Relaxed structures: F-43m InSb(110) on F-43m BAs(110)

1 cell of InSb(110) on 2 of BAs(110), with [1-10] along [001]; the film is strained by +3.6% and +3.6% in the plane and −2.4% along its normal. The learned potential PET-MAD placed the film on the substrate, for up to three pairs of terminations. DFT then relaxed up to 6 Å on each side of the interface, with the rest of the substrate held and the rest of the film rigid, and the same atoms of each slab alone.

The strained slab of F-43m InSb(110) alone (10 In and 10 Sb atoms), relaxed in r2SCAN+rVV10:
20
Lattice="0 4.7805 0 -6.7606 0 0 0 0 34.56" pbc="T T F"
Sb -3.258 0.614 6.926
In -4.59 3.004 7.73
In -1.727 0.612 9.332
Sb -0.097 3.002 9.406
Sb -3.425 0.607 11.646
In -5.058 2.997 11.645
In -1.678 0.607 13.898
Sb -0.045 2.997 13.899
Sb -3.425 0.607 16.152
In -5.058 2.997 16.152
In -1.678 0.607 18.405
Sb -0.045 2.997 18.405
Sb -3.425 0.607 20.659
In -5.058 2.997 20.658
In -1.678 0.607 22.912
Sb -0.045 2.997 22.912
Sb -3.477 0.612 25.147
In -5.093 3.002 25.209
In -1.212 0.614 26.819
Sb -6.645 3.005 27.611
